Relaxed surfaces of BaPd3O7 (R-3)

Miller indices refer to the conventional cell with roughly a = 8.0 Å, c = 18.3 Å. A slab's termination, or an adsorbate's site, needn't be the most stable one. Unless it was free, the lattice is the bulk crystal's, which may come from another functional.

A (0001) slab (4 Ba, 28 O and 12 Pd atoms), relaxed in r2SCAN+rVV10:
44
Lattice="8.0082 0 0 -4.0041 6.9353 0 0 0 27.0478" pbc="T T F"
Ba 0 0 8.128
O 0.633 1.836 9.51
O -2.73 5.469 9.51
O 2.097 6.565 9.51
O 3.403 0.661 9.555
O 5.734 2.617 9.555
O 2.875 3.657 9.555
O 0 4.624 9.554
Pd 5.15 1.002 10.584
Pd 2.297 1.974 10.584
Pd -0.571 2.97 10.564
Pd 4.565 3.959 10.584
Pd 1.718 4.956 10.564
Pd -1.147 5.945 10.564
O 1.888 0.362 11.625
O 6.75 1.454 11.625
O 4.004 2.312 11.589
O 1.134 3.29 11.605
O -1.721 4.308 11.605
O 3.374 5.119 11.625
O 0.588 6.272 11.605
Ba 0 0 13.251
Ba 0 4.624 13.797
O 1.721 0.315 15.443
O 6.875 1.333 15.443
O 1.258 3.169 15.423
O -1.888 4.261 15.423
O 3.416 5.287 15.443
O 0.63 6.44 15.423
O 4.004 2.312 15.459
Pd 3.443 0.665 16.464
Pd 0.571 1.654 16.484
Pd 5.711 2.649 16.464
Pd 2.858 3.621 16.464
Pd -2.857 5.614 16.484
Pd 2.287 6.603 16.484
O 0 0 17.494
O 5.133 0.966 17.492
O 2.274 2.007 17.492
O -0.633 2.787 17.537
O 4.605 3.963 17.492
O 1.907 4.994 17.537
O -1.274 6.09 17.537
Ba 0 4.624 18.92

A (11-23) slab (8 Ba, 56 O and 24 Pd atoms), relaxed in r2SCAN+rVV10:
88
Lattice="7.493 0 0 -3.2135 13.194 0 0 0 28.9209" pbc="T T F"
O 2.675 11.531 7.21
O 2.472 8.81 7.783
Pd 3.765 10.248 7.855
O -2.167 11.158 8.301
O 4.732 8.528 8.718
Pd 3.105 7.37 8.818
O 1.512 6.132 8.981
O 3.985 5.598 9.055
O 0.85 3.213 9.323
Pd 2.432 4.461 9.324
Ba 2.09 12.463 9.54
O 3.395 2.663 9.647
Ba -1.005 5.241 9.617
O 0.19 0.269 9.84
Pd 1.701 1.531 9.791
O -0.446 12.982 10.042
Pd -2.053 11.726 10.162
O -0.994 10.061 10.572
O 3.867 10.603 10.565
O 3.269 7.743 10.723
Pd 4.904 8.839 10.678
O -1.446 7.262 11.075
O 2.464 4.466 11.265
Pd 3.661 2.961 11.609
O 5.298 4.055 11.57
O 2.053 1.734 11.721
O 4.706 1.231 11.941
Pd 3.08 0.043 12.062
O 0.847 11.524 12.195
O -1.735 12.033 12.224
Pd -0.713 10.328 12.542
Ba 2.153 6.581 12.646
O 5.134 9.108 12.696
O 0.276 8.612 12.979
Pd -1.396 7.386 13.051
Ba 3.273 11.065 13.134
O 4.561 6.193 13.296
O -0.38 5.685 13.395
Pd 5.512 4.462 13.478
O 3.904 3.27 13.598
Pd 4.943 1.525 13.95
O 6.53 2.763 13.872
O 3.281 0.484 13.96
O 2.792 13.147 14.404
O -0.66 10.465 14.516
O -1.184 7.655 15.049
Pd 0.403 8.893 14.971
O 2.064 9.934 14.961
O 1.441 7.148 15.323
Pd -0.166 5.956 15.443
O 5.726 4.733 15.526
O 0.784 4.225 15.625
Ba -1.141 12.546 15.786
O 5.07 1.806 15.942
Pd 6.741 3.031 15.87
O 0.211 1.31 16.225
Ba 3.192 3.836 16.274
Pd 6.058 0.09 16.379
O 3.867 11.579 16.697
O 1.285 12.088 16.726
Pd 2.266 10.375 16.858
O 0.639 9.186 16.98
O 3.292 8.684 17.2
Pd 1.685 7.457 17.312
O 0.047 6.363 17.351
O 2.881 5.952 17.656
O -0.702 3.156 17.846
Pd 0.442 1.579 18.243
O 2.076 2.675 18.198
O 6.339 0.357 18.349
O -1.735 13.009 18.356
Pd 4.185 11.886 18.759
O 2.578 10.63 18.879
Pd 3.644 8.887 19.13
O -2.338 10.149 19.08
Ba -1.142 5.177 19.304
O 1.95 7.755 19.274
Ba 0.042 11.148 19.381
Pd 2.914 5.957 19.597
O 4.495 7.205 19.598
O 3.833 4.286 19.94
O 1.36 4.819 19.866
Pd 2.24 3.048 20.103
O 0.613 1.89 20.203
O 4.299 12.454 20.62
Pd 1.581 0.17 21.066
O 2.873 1.608 21.138
O -0.543 12.08 21.711

A (01-12) slab (4 Ba, 28 O and 12 Pd atoms), relaxed in r2SCAN+rVV10:
44
Lattice="7.493 0 0 0 8.0082 0 0 0 25.9632" pbc="T T F"
O 1.48 1.2 8.093
O 6.275 1.995 8.084
Pd 0.412 2.804 8.435
O 2.095 3.993 8.728
O 7.06 4.6 8.772
Ba 5.277 7.985 9.037
Pd 1.108 5.686 9.157
O 2.748 6.901 9.521
O 0.158 7.349 9.658
Pd 1.699 0.53 9.916
O 3.399 1.669 10.292
O 0.759 2.292 10.303
Pd 2.44 3.423 10.642
O 3.953 4.631 10.862
O 1.438 5.098 11.086
Ba 6.328 4.015 11.321
Pd 3.03 6.282 11.469
O 4.653 7.404 11.798
O 2.028 7.977 11.857
Pd 3.619 1.137 12.219
O 2.528 2.726 12.493
O 5.291 2.122 12.591
O 3.268 5.886 13.373
O 6.031 5.282 13.471
Pd 4.94 6.871 13.744
O 6.531 0.031 14.106
O 3.906 0.604 14.165
Pd 5.529 1.726 14.495
Ba 2.23 3.994 14.642
O 7.121 2.91 14.877
O 4.606 3.377 15.101
Pd 6.119 4.586 15.321
O 0.307 5.717 15.661
O 5.16 6.339 15.671
Pd 6.86 7.478 16.047
O 0.908 0.66 16.305
O 5.811 1.107 16.443
Pd 7.451 2.322 16.806
Ba 3.282 0.024 16.926
O 1.499 3.408 17.191
O 6.464 4.015 17.236
Pd 0.654 5.204 17.529
O 2.284 6.013 17.88
O 7.079 6.808 17.87

A (21-34) slab (10 Ba, 70 O and 30 Pd atoms), relaxed in r2SCAN+rVV10:
110
Lattice="7.493 0 0 1.0659 19.3821 0 0 0 28.3178" pbc="T T F"
O 3.719 10.482 8.115
O 1.674 1.113 8.192
O 1.568 17.997 8.524
Pd 7.455 0.443 8.843
Pd 4.94 9.603 9.051
O 6.758 18.898 9.209
Ba 4.158 17.942 9.308
O 6.498 10.534 9.405
Pd 7.59 17.113 9.421
O 3.04 3.464 9.597
O 3.355 8.423 9.604
O 7.309 2.26 9.67
Pd 1.748 2.096 9.833
O 6.016 15.972 9.79
O 1.121 15.432 9.927
O 5.776 8.032 10.186
Pd 6.945 14.329 10.35
Pd 4.12 6.911 10.523
Ba 2.292 10.634 10.452
O 5.493 13.085 10.532
O 2.943 0.791 10.597
O 8.082 12.692 10.811
O 4.956 5.183 10.933
O 2.505 5.833 11.01
Pd 6.468 11.489 11.124
O 7.868 17.566 11.267
Pd 3.403 4.118 11.412
Ba 7.443 4.988 11.496
O 3.112 17.166 11.506
O 4.887 10.424 11.646
O 1.774 2.902 11.788
O 7.555 9.878 11.805
Pd 1.497 16.079 11.802
Ba 6.398 0.62 11.953
O 4.466 2.493 12.1
Pd 5.916 8.735 12.06
O 4.188 7.839 12.204
O 7.389 14.909 12.179
O 2.524 14.438 12.435
Pd 2.844 1.318 12.468
O 6.999 7.195 12.709
O 1.301 0.166 12.843
Pd 0.924 13.286 12.767
O 4.966 19.1 13.046
O 6.795 12.134 13.096
O 1.889 11.587 13.155
O 3.589 4.575 13.317
Pd 3.353 17.891 13.316
O 6.344 4.191 13.726
Pd 7.82 10.507 13.706
O 1.765 16.739 13.693
Pd 4.688 3.134 13.99
O 6.151 9.328 14.017
O 4.388 16.273 13.959
Ba 4.362 11.433 14.082
Ba 3.115 6.772 14.236
O 1.326 8.878 14.301
Pd 2.789 15.071 14.328
O 3.089 1.932 14.359
O 5.712 1.466 14.625
Pd 7.15 7.698 14.612
O 1.133 14.014 14.592
Pd 4.124 0.314 15.002
O 3.888 13.63 15.001
O 0.682 6.071 15.222
O 5.588 6.618 15.163
O 3.577 18.487 15.272
O 6.177 18.039 15.474
Pd 6.553 4.919 15.55
O 7.971 11.011 15.609
Pd 4.633 16.887 15.85
O 4.954 3.768 15.883
O 7.581 3.296 16.138
O 3.289 10.366 16.114
O 3.011 15.713 16.217
Pd 1.562 9.471 16.257
Ba 1.079 17.586 16.364
Pd 5.98 2.127 16.516
O 7.415 8.328 16.513
O 5.703 15.303 16.53
O 2.59 7.781 16.671
O 4.365 1.04 16.812
Ba 7.527 13.217 16.822
Pd 4.074 14.087 16.906
O 7.102 0.64 17.051
Pd 1.009 6.716 17.194
O 4.972 12.372 17.308
O 2.521 13.023 17.385
O 6.888 5.513 17.507
O 4.534 17.415 17.721
O 1.984 5.121 17.785
Pd 3.357 11.294 17.795
Ba 5.186 7.572 17.865
Pd 0.532 3.876 17.968
O 1.701 10.173 18.132
O 6.357 2.774 18.391
O 1.462 2.233 18.528
Pd 5.729 16.109 18.485
O 7.661 15.945 18.648
O 4.122 9.783 18.714
O 4.437 14.741 18.721
Pd 7.38 1.092 18.897
O 0.979 7.671 18.913
Ba 3.319 0.263 19.01
O 1.785 18.689 19.108
Pd 2.537 8.603 19.266
Pd 7.515 17.762 19.475
O 5.909 0.208 19.794
O 5.803 17.092 20.126
O 3.758 7.724 20.202

A (12-32) slab (10 Ba, 70 O and 30 Pd atoms), relaxed in r2SCAN+rVV10:
110
Lattice="10.967 0 0 -4.3911 11.8813 0 0 0 27.3736" pbc="T T F"
O 2.56 9.875 7.548
O 4.96 11.605 7.67
O -0.059 7.734 7.824
Ba 3.771 0.081 8.084
O 3.614 2.763 8.125
O 6.047 4.543 8.075
O 8.571 6.162 8.176
O 1.241 0.961 8.321
Pd 3.205 11.383 8.313
Pd 10.21 1.054 8.739
Pd 1.717 2.807 8.739
Pd 4.237 4.539 8.683
Pd 6.704 6.299 8.652
Pd -1.669 7.934 8.681
O -0.196 2.909 9.066
Ba 2.186 7.819 9.05
O 8.287 1.291 9.234
O 2.233 4.766 9.212
O 4.706 6.468 9.164
O 7.305 8.147 9.2
O -1.183 9.796 9.265
O 1.545 11.726 9.304
Ba -1.478 4.703 10.293
O 10.356 0.594 10.616
O 2.214 2.547 10.585
O 4.433 4.263 10.625
O -1.517 7.585 10.637
O 6.926 5.958 10.654
O 1.081 9.278 10.822
O 3.557 10.929 10.859
Pd 8.498 0.944 11.192
Pd 2.497 4.392 11.169
Pd 4.98 6.123 11.177
Pd 7.493 7.811 11.181
Pd -0.844 9.435 11.179
Pd 1.651 11.16 11.165
O 5.567 7.965 11.531
O 6.575 1.132 11.711
O 3.046 6.299 11.688
O -2.843 9.64 11.75
O -0.353 11.298 11.677
O 8.916 2.792 11.779
O 0.647 4.65 11.763
Ba 1.483 0.542 11.989
Ba 4.407 9.703 13.023
O 2.739 3.996 13.134
O 5.131 5.592 13.064
O 7.983 7.425 13.056
O 8.758 0.593 13.184
O -0.624 9.07 13.161
O 1.85 10.785 13.196
O 0.283 2.299 13.351
Pd 6.771 0.785 13.694
Pd 9.316 2.451 13.68
Pd 0.805 4.182 13.666
Pd 3.284 5.908 13.677
Pd -2.556 9.21 13.696
Pd -0.076 10.936 13.707
O 4.836 0.937 14.022
O 7.328 2.643 14.19
O -1.122 4.333 14.177
O 1.352 6.048 14.213
O -2.011 11.121 14.239
O 3.712 7.692 14.318
O 6.564 9.526 14.309
Ba 7.288 5.415 14.35
Ba 3.637 2.695 15.385
O 7.17 0.445 15.595
O 3.571 5.477 15.624
O 0.082 10.468 15.611
O 9.512 2.104 15.663
O 1.081 3.82 15.696
O -2.318 8.819 15.686
O 6.128 7.153 15.843
Pd 7.588 2.293 16.181
Pd -0.922 3.958 16.209
Pd 1.573 5.683 16.194
Pd 4.203 7.306 16.193
Pd 6.715 8.995 16.197
Pd -1.769 10.726 16.204
O 8.139 4.188 16.514
O -0.353 5.84 16.552
O 2.245 7.533 16.737
O 4.769 9.159 16.72
O -3.704 10.854 16.749
O 2.905 0.689 16.788
O 5.731 2.643 16.757
Ba 2.206 10.414 17.08
O 7.799 1.946 18.14
O -0.817 3.392 18.07
O 1.911 5.322 18.109
O 4.39 6.97 18.174
O 6.989 8.65 18.209
O -1.505 10.352 18.162
O 5.315 0.327 18.308
Ba -1.458 7.299 18.324
Pd 3.403 0.43 18.635
Pd 5.876 2.182 18.635
Pd 2.398 7.184 18.693
Pd 4.991 8.819 18.721
Pd -3.509 10.579 18.691
O 3.878 2.276 19.052
Pd 8.49 3.735 19.061
O 1.505 0.474 19.249
O 3.124 8.956 19.198
Ba 1.349 3.155 19.289
O 5.648 10.575 19.299
O 0.787 7.384 19.55
O 6.735 3.512 19.704
O -1.831 5.243 19.826

A (02-21) slab (8 Ba, 56 O and 24 Pd atoms), relaxed in r2SCAN+rVV10:
88
Lattice="8.0082 0 0 -4.0041 12.0172 0 0 0 29.6969" pbc="T T F"
O 1.964 1.191 7.914
Ba 0.017 2.695 8.482
O 5.234 4.353 8.542
O 4.581 0.856 8.91
O 4.949 6.93 8.939
O 1.998 4.301 8.977
Pd 3.635 5.499 8.989
Pd -1.231 11.981 9.024
O -0.12 6.274 9.241
O -2.805 10.872 9.261
Pd -1.846 5.644 9.664
O 7.347 0.774 9.987
O 2.431 6.622 9.986
Pd 1.671 11.727 9.999
O -0.022 10.66 10.088
Pd 1.091 5.308 10.432
Ba 4.086 2.799 10.699
O -0.649 4.194 10.68
O 2.306 0.573 10.843
Pd -3.471 11.566 10.958
O 2.894 10.467 11.09
O -1.99 6.428 11.427
O 2.19 4.205 11.638
Ba 3.949 7.959 11.585
O 5.096 0.334 11.84
Pd -0.58 11.255 11.941
O -2.323 10.24 12.063
O 0.566 6.137 12.276
Pd -1.127 5.019 12.465
O 5.238 3.975 12.676
O -0.028 0.157 12.825
O 0.62 10.007 12.841
Pd 2.273 11.112 12.942
O 3.365 6.051 13.341
Pd 1.729 4.923 13.37
O 2.736 0.001 13.633
O 0.028 3.812 13.569
Pd -2.86 10.916 13.876
O 3.395 9.823 13.965
O -1.685 5.816 14.217
Pd 4.557 4.822 14.329
Ba 0.004 8.024 14.305
O 2.897 3.722 14.481
O 1.871 11.777 14.739
O -1.871 9.589 14.958
O 1.107 5.627 15.216
Ba 4 1.325 15.392
Pd -0.553 4.527 15.368
O 5.689 3.533 15.48
O -3.395 11.544 15.732
Pd 2.86 10.45 15.821
O 3.976 5.537 16.128
O 1.268 9.348 16.064
Pd 2.275 4.426 16.327
O 0.639 3.298 16.356
Pd -2.273 10.255 16.754
O 4.032 9.191 16.872
O -0.62 11.36 16.856
O -1.233 5.374 17.021
Pd 5.131 4.33 17.232
O 3.438 3.212 17.421
O 2.323 11.126 17.634
Pd 0.58 10.112 17.756
O -1.092 9.014 17.857
Ba 0.055 1.39 18.112
O 1.814 5.144 18.059
O 5.994 2.921 18.27
O -2.894 10.899 18.607
Pd 3.471 9.8 18.738
O 1.699 8.776 18.854
O 4.653 5.155 19.017
Ba -0.082 6.549 18.998
Pd 2.913 4.041 19.265
O 0.022 10.706 19.609
O 1.573 2.727 19.711
O 4.666 8.575 19.71
Pd -1.671 9.64 19.698
Pd 5.85 3.705 20.033
O 2.805 10.494 20.436
O 4.125 3.075 20.456
Pd 0.369 3.85 20.708
O 2.006 5.048 20.719
Pd 1.231 9.385 20.673
O 7.063 2.419 20.757
O -0.577 8.492 20.787
O -1.229 4.996 21.155
Ba 3.987 6.654 21.215
O 2.04 8.158 21.783

A (13-44) slab (12 Ba, 84 O and 36 Pd atoms), relaxed in r2SCAN+rVV10:
132
Lattice="10.967 0 0 1.4565 16.9289 0 0 0 27.0012" pbc="T T F"
O 0.114 0.019 8.092
O 2.681 1.585 8.059
Pd 0.832 1.741 8.546
O 10.22 15.083 8.634
O 5.156 2.304 8.653
Pd 3.52 3.202 8.705
O 4.923 12.073 8.689
O 2.519 10.377 8.828
O 3.972 5.059 8.863
Ba 10.334 12.447 9.02
Pd 10.893 16.899 9.021
O 1.478 3.497 9.108
O 7.795 13.34 9.111
O 9.943 1.938 9.33
Pd 8.336 15.209 9.29
Ba 7.36 3.058 9.424
O 10.918 8.233 9.361
Pd 3.169 11.971 9.384
O 7.469 0.243 9.573
Pd 5.812 13.527 9.551
O 6.434 15.383 9.659
O 3.889 13.869 10.017
O 8.647 6.673 10.126
Pd 9.372 8.546 10.277
O 1.505 12.449 10.309
Ba 3.685 0.451 10.508
O 6.21 5.059 10.455
O 9.851 10.475 10.527
Pd 6.791 6.944 10.565
Ba 2.176 8.512 10.592
O 3.663 3.345 10.702
O 7.38 8.852 10.713
Pd 4.271 5.273 10.797
O 4.769 7.203 10.948
O 11.135 16.844 11.021
Pd 1.676 3.602 11.114
O 8.968 15.109 11.107
O 2.292 5.614 11.226
O 1.256 1.685 11.295
Pd 10.234 1.833 11.367
Pd 7.734 0.079 11.542
O 10.727 3.733 11.486
O 5.918 13.308 11.469
O 8.22 2.036 11.763
O 3.518 11.886 11.912
O 5.85 0.38 12.027
Pd 4.084 13.797 12.003
O 1.084 10.246 12.187
Pd 1.62 12.165 12.231
O 9.466 8.558 12.276
O 4.557 15.689 12.319
Pd 10.115 10.464 12.49
O 2.165 14.083 12.495
Ba 9.5 5.76 12.565
O 6.941 6.974 12.556
Pd 7.504 8.893 12.747
O 10.607 12.386 12.691
O 4.478 5.341 12.802
Ba 8.048 13.501 12.799
O 2.165 3.722 13.008
Pd 4.999 7.268 13.01
O 5.585 9.155 12.98
O 8.116 10.77 12.96
Pd 2.536 5.596 13.223
O 10.267 1.533 13.308
O 3.075 7.584 13.419
O 9.349 16.921 13.582
O 0.7 6.044 13.694
Pd 8.431 1.98 13.778
Pd 5.968 0.308 13.991
O 8.802 3.855 13.994
O 4.308 13.735 14.041
O 6.838 15.35 14.021
O 6.489 2.235 14.199
Ba 4.376 11.005 14.202
O 1.816 12.12 14.31
Pd 4.92 15.613 14.254
O 4.026 0.602 14.446
Ba 1.467 1.817 14.436
O 10.258 10.423 14.506
Pd 2.308 14.042 14.511
O 7.866 8.816 14.682
O 2.957 15.948 14.725
Pd 10.804 12.341 14.77
O 11.339 14.259 14.814
O 5.117 7.197 14.974
Pd 8.339 10.709 14.998
O 8.906 12.62 15.089
O 2.748 5.541 15.238
O 11.207 3.843 15.515
Pd 3.233 7.497 15.46
O 6.505 11.197 15.532
Pd 0.733 5.744 15.634
O 9.711 5.892 15.706
O 8.675 1.963 15.775
Pd 9.291 3.974 15.887
O 3.455 9.396 15.894
O 1.288 7.662 15.98
O 6.198 0.374 16.053
Pd 6.696 2.304 16.204
O 7.304 4.231 16.299
O 5.044 15.653 16.289
Pd 4.176 0.632 16.436
Ba 10.247 15.994 16.409
O 4.757 2.517 16.546
Ba 7.282 7.125 16.493
O 2.573 14.03 16.474
O 10.918 12.057 16.692
Pd 3.052 15.959 16.724
O 2.32 0.904 16.875
O 8.534 10.637 16.984
O 5.989 9.123 17.342
O 3.498 7.333 17.428
Pd 6.612 10.979 17.45
Ba 3.607 4.518 17.577
Pd 9.255 12.534 17.618
O 1.506 16.272 17.641
O 1.024 5.638 17.671
Pd 4.087 9.296 17.711
O 9.489 4.079 17.893
O 4.628 11.166 17.89
Pd 1.531 7.606 17.98
Ba 2.09 12.058 17.981
O 6.995 2.517 18.139
O 9.905 14.129 18.173
Pd 7.447 4.375 18.296
O 5.811 5.273 18.348
O 7.501 12.432 18.312
O 2.204 9.422 18.367
Pd 10.135 5.835 18.456
O 8.287 5.992 18.942
O 10.853 7.558 18.909

A (13-44) slab (12 Ba, 84 O and 36 Pd atoms), relaxed in r2SCAN+rVV10:
132
Lattice="10.967 0 0 1.4565 16.9289 0 0 0 27.0012" pbc="T T F"
O 2.718 1.565 8.067
O 1.631 16.898 8.137
Pd 0.867 1.716 8.559
O 5.191 2.306 8.667
Pd 3.54 3.193 8.708
O 10.299 15.026 8.706
O 3.994 5.056 8.868
O 2.859 10.294 8.916
Ba 10.346 12.373 9.009
O 1.496 3.487 9.104
Pd 10.951 16.863 9.054
O 5.26 11.733 9.233
O 7.877 13.296 9.219
O 9.976 1.906 9.344
O 10.888 8.237 9.299
Pd 8.407 15.181 9.319
Ba 7.392 3.048 9.425
O 7.518 0.215 9.583
Pd 5.92 13.482 9.629
O 6.493 15.366 9.571
Pd 3.372 11.845 9.728
O 3.978 13.821 10.014
O 8.651 6.647 10.115
Pd 9.378 8.519 10.285
O 1.463 12.201 10.291
Ba 3.748 0.443 10.465
O 6.222 5.041 10.469
Ba 2.145 8.461 10.525
Pd 6.797 6.924 10.561
O 9.859 10.436 10.569
O 3.675 3.335 10.702
O 7.394 8.832 10.721
Pd 4.283 5.262 10.8
O 4.775 7.192 10.947
Pd 1.691 3.593 11.11
O 11.162 16.824 11.059
O 2.301 5.608 11.215
O 8.979 15.093 11.159
O 1.281 1.676 11.308
Pd 10.257 1.818 11.382
O 10.741 3.722 11.48
Pd 7.758 0.067 11.561
O 5.958 13.37 11.558
O 3.53 11.889 11.735
O 8.24 2.022 11.769
O 5.867 0.363 12.03
Pd 4.095 13.831 12.012
O 1.11 10.199 12.236
Pd 1.603 12.127 12.225
O 9.47 8.526 12.295
O 4.555 15.694 12.32
O 2.148 14.071 12.444
Pd 10.136 10.42 12.522
Ba 9.488 5.732 12.557
O 6.938 6.969 12.564
Pd 7.507 8.876 12.742
O 10.632 12.342 12.693
O 4.475 5.345 12.811
Ba 8.092 13.515 12.865
O 2.173 3.727 13.006
Pd 4.993 7.27 13.005
O 5.59 9.16 12.969
O 8.146 10.757 12.964
Pd 2.529 5.602 13.214
O 10.278 1.532 13.328
O 3.067 7.593 13.4
O 9.356 16.913 13.601
O 0.689 6.044 13.673
Pd 8.438 1.974 13.787
Pd 5.974 0.306 13.996
O 8.794 3.85 13.995
O 4.278 13.748 14.038
O 6.834 15.346 14.033
Ba 4.332 10.991 14.136
O 6.492 2.231 14.19
O 1.791 12.163 14.308
Pd 4.917 15.63 14.259
O 4.03 0.607 14.437
Ba 1.479 1.845 14.444
Pd 2.288 14.086 14.479
O 10.276 10.434 14.557
O 7.869 8.812 14.681
O 2.953 15.98 14.706
Pd 10.821 12.379 14.776
O 11.314 14.307 14.766
O 5.1 7.214 14.971
Pd 8.328 10.675 14.989
O 2.727 5.554 15.232
O 8.893 12.617 15.266
Pd 3.209 7.51 15.44
O 6.465 11.135 15.443
O 11.193 3.855 15.521
Pd 0.71 5.759 15.619
O 9.686 5.901 15.694
O 8.666 1.968 15.786
O 3.444 9.412 15.842
Pd 9.276 3.983 15.891
O 1.262 7.681 15.942
O 6.192 0.385 16.054
Pd 6.684 2.315 16.201
O 7.292 4.242 16.299
O 5.03 15.674 16.281
Pd 4.17 0.652 16.44
O 2.564 14.069 16.432
O 4.745 2.536 16.533
Ba 7.219 7.133 16.537
Ba 10.279 16.044 16.476
O 10.96 12.305 16.71
Pd 3.045 15.987 16.716
O 2.316 0.93 16.886
O 8.445 10.685 16.988
Pd 9.051 12.66 17.273
O 3.449 7.361 17.418
O 5.93 9.139 17.43
Pd 6.503 11.024 17.372
Ba 3.575 4.529 17.576
O 0.991 5.671 17.657
Pd 4.016 9.324 17.682
O 1.535 16.269 17.702
O 4.546 11.21 17.782
O 7.164 12.772 17.768
O 9.471 4.09 17.898
Pd 1.473 7.642 17.947
Ba 2.078 12.133 17.993
O 6.973 2.521 18.133
O 9.564 14.211 18.085
Pd 7.427 4.384 18.293
O 5.776 5.27 18.335
O 2.125 9.479 18.296
Pd 10.1 5.861 18.442
O 8.25 6.011 18.934
O 10.792 7.607 18.864

A (2-1-13) slab (8 Ba, 56 O and 24 Pd atoms), relaxed in r2SCAN+rVV10:
88
Lattice="7.493 0 0 3.2135 13.194 0 0 0 32.5238" pbc="T T F"
O 2.658 3.795 8.398
Pd 3.819 2.727 9.474
O 2.434 1.325 9.561
Ba 7.519 2.597 9.763
Pd 2.942 4.939 9.918
O 4.905 4.28 9.985
O 4.926 1.329 10.184
O 8.491 4.932 10.172
Pd 3.379 0.309 10.926
O 7.6 7.413 10.914
O 2.816 6.423 11.163
O 5.922 9.798 11.419
O 4.911 12.662 11.673
Pd 8.499 5.935 11.824
O 7.491 12.123 11.875
O 7.836 2.209 12.223
O 3.073 1.609 12.318
Pd 7.084 8.554 12.337
Ba 4.372 3.869 12.687
O 6.836 5.044 12.66
Pd 5.956 11.257 12.71
O 1.881 4.489 12.89
Ba 3.274 8.408 12.967
Pd 1.447 0.838 13.137
O 5.671 7.571 13.167
O 8.296 7.239 13.434
O 4.292 10.584 13.552
Pd 7.825 3.59 13.652
O 7.104 10.004 13.655
O 10.593 13.162 14.033
O 5.722 12.664 14.227
Pd 6.681 6.31 14.253
O 6.142 2.722 14.522
O 1.288 2.152 14.668
O 5.01 5.447 14.954
Pd 4.131 11.764 15.066
O 7.648 4.854 15.223
O 3.692 8.128 15.532
Pd 7.132 1.277 15.557
O 6.473 7.424 15.847
O 10.044 10.836 15.917
Pd 5.992 4.007 16.046
Ba 7.505 9.698 16.147
O 5.104 10.506 16.24
O 5.619 0.262 16.284
Ba 3.217 1.071 16.377
Pd 4.73 6.762 16.478
O 3.892 13.127 16.607
O 4.25 3.344 16.677
O 7.03 2.64 16.992
Pd 3.591 9.491 16.967
O 3.075 5.915 17.3
Pd 9.805 12.199 17.458
O 5.712 5.321 17.57
O 9.434 8.617 17.855
O 4.58 8.047 18.002
Pd 4.042 4.459 18.271
O 8.214 11.298 18.297
O 3.343 10.801 18.491
O 3.619 0.765 18.868
Pd 2.897 7.179 18.872
O 6.43 0.185 18.971
O 2.426 3.529 19.09
O 5.051 3.197 19.357
Pd 9.275 9.931 19.386
Ba 7.448 2.361 19.557
O 8.841 6.28 19.634
Ba 6.35 6.899 19.836
Pd 7.98 12.706 19.814
O 3.886 5.725 19.864
Pd 3.638 2.214 20.187
O 7.649 9.16 20.206
O 2.887 8.56 20.301
O 6.445 11.84 20.649
Pd 2.224 4.834 20.699
O 9.024 11.301 20.851
O 4.8 0.971 21.105
O 7.907 4.345 21.361
O 3.123 3.356 21.61
Pd 7.343 10.46 21.598
O 5.796 9.44 22.34
O 2.232 5.836 22.352
O 5.818 6.489 22.539
Pd 7.781 5.829 22.606
Ba 3.203 8.171 22.761
Pd 6.904 8.042 23.049
O 8.288 9.444 22.963
O 8.065 6.974 24.126

A (12-35) slab (10 Ba, 70 O and 30 Pd atoms), relaxed in r2SCAN+rVV10:
110
Lattice="7.493 0 0 -3.2135 20.751 0 0 0 25.2512" pbc="T T F"
O 2.382 8.736 7.743
O 2.496 11.527 7.763
Pd 3.617 10.175 8.122
O 0.158 0.065 8.163
O 0.856 2.976 8.261
O 2.993 15.248 8.296
Ba 2.048 19.872 8.297
O 3.99 5.362 8.368
O 1.512 5.875 8.37
Pd 3.081 7.131 8.43
Pd -2.187 19.04 8.379
Pd 1.675 1.232 8.527
Pd 2.439 4.177 8.47
O 4.674 8.34 8.533
O 3.697 17.9 8.494
O 3.39 2.344 8.578
O 5.206 11.042 8.58
O -1.8 14.446 8.641
Pd 4.597 16.045 8.626
O -0.536 20.192 8.606
O -1.254 17.341 8.661
Ba 6.49 4.877 8.94
Ba 2.057 13.276 9.629
O 3.226 7.222 10.349
O 2.421 3.919 10.384
O 1.986 1.157 10.499
Pd 4.893 8.261 10.514
Pd 5.418 11.192 10.499
O 0.782 18.456 10.505
O 4.634 0.622 10.604
Pd 3.607 2.376 10.567
O -1.02 9.474 10.618
O 3.883 9.985 10.618
O -0.473 12.464 10.577
O 4.431 12.921 10.641
Pd -1.517 14.165 10.563
O 0.188 15.323 10.606
O -2.412 15.986 10.567
Pd -0.759 17.195 10.611
O 5.241 3.465 10.675
O 6.011 6.628 10.663
Pd -0.231 20.156 10.657
O -1.71 18.88 11.025
Ba 3.282 17.849 11.27
Ba 2.151 5.754 12.103
O 5.083 8.196 12.544
O 0.785 10.623 12.51
O -0.619 16.863 12.54
Pd 4.915 0.636 12.642
O 3.872 2.401 12.593
Pd 5.51 3.549 12.623
Pd 6.099 6.468 12.63
Pd -0.753 9.427 12.621
O 5.712 11.154 12.57
Pd -0.165 12.347 12.628
O -1.183 14.074 12.561
Pd 0.431 15.259 12.609
O 0.033 20.399 12.577
O 6.529 1.822 12.69
O -0.366 4.741 12.681
O 4.56 5.272 12.741
O 0.262 7.7 12.707
O 1.473 13.495 12.658
O 2.099 16.248 12.674
O 2.75 19.783 12.711
Ba 3.195 10.142 13.148
Ba -1.15 18.797 13.981
O 3.842 17.767 14.227
O 5.157 0.572 14.645
O 0.914 2.975 14.611
O 1.463 5.91 14.634
O 6.365 6.421 14.633
O -0.666 9.267 14.588
O 0.104 12.431 14.576
O 0.711 15.273 14.647
Pd 2.363 16.491 14.595
Pd 2.891 19.452 14.64
Pd 6.862 1.731 14.688
O 5.818 3.431 14.674
Pd 0.452 7.634 14.737
Pd 1.738 13.519 14.684
O 1.349 18.191 14.746
O -2.949 20.661 14.684
Pd -0.073 4.703 14.753
O 3.359 14.738 14.752
O 2.119 8.674 14.902
O 2.924 11.977 14.867
Ba 3.289 2.62 15.622
Ba -1.144 11.018 16.311
O 7.145 1.45 16.61
O 2.668 16.455 16.645
O 3.386 19.305 16.59
Pd -2.465 20.602 16.625
O 0.139 4.854 16.671
O 0.671 7.555 16.718
O 1.956 13.551 16.673
Pd 3.67 14.663 16.724
Pd 2.264 8.764 16.821
Pd 2.907 11.719 16.781
O -1.565 18.746 16.757
O 3.834 10.021 16.881
O 1.355 10.533 16.883
Pd 4.318 17.606 16.872
O 2.352 0.648 16.956
O 4.489 12.92 16.99
Ba 0.083 16.774 16.954
Pd 1.729 5.72 17.129
O -2.305 15.83 17.088
O 2.849 4.368 17.489
O 2.963 7.159 17.508
